Relaxed crystal structures

LuAuGe (P63mc), relaxed in PBE:
{"group": "P6_3mc", "cell": {"a": 4.443, "c": 7.165}, "sites": [["Lu", "2a", 0, 0, 0], ["Au", "2b", "1/3", "2/3", 0.202], ["Ge", "2b", "1/3", "2/3", 0.7944]]}

NdAuGe (P63mc), relaxed in PBE:
{"group": "P6_3mc", "cell": {"a": 4.515, "c": 7.788}, "sites": [["Nd", "2a", 0, 0, 0], ["Au", "2b", "1/3", "2/3", 0.2282], ["Ge", "2b", "1/3", "2/3", 0.785]]}

SmAuGe (P63mc), relaxed in PBE:
{"group": "P6_3mc", "cell": {"a": 4.499, "c": 7.594}, "sites": [["Sm", "2a", 0, 0, 0], ["Au", "2b", "1/3", "2/3", 0.2223], ["Ge", "2b", "1/3", "2/3", 0.7887]]}

BaAuGe3 (I4mm), relaxed in PBE:
{"group": "I4mm", "cell": {"a": 4.731, "c": 10.428}, "sites": [["Ba", "2a", 0, 0, 0], ["Au", "2a", 0, 0, 0.6385], ["Ge", "2a", 0, 0, 0.3848], ["Ge", "4b", 0, 0.5, 0.2546]]}

La2AuGe3 (P6/mmm), no spin, relaxed in PBE:
{"group": "P6/mmm", "cell": {"a": 8.695, "c": 4.407}, "sites": [["La", "1a", 0, 0, 0], ["La", "3f", 0.5, 0, 0], ["Au", "2d", "1/3", "2/3", 0.5], ["Ge", "6m", 0.1659, 0.3318, 0.5]]}
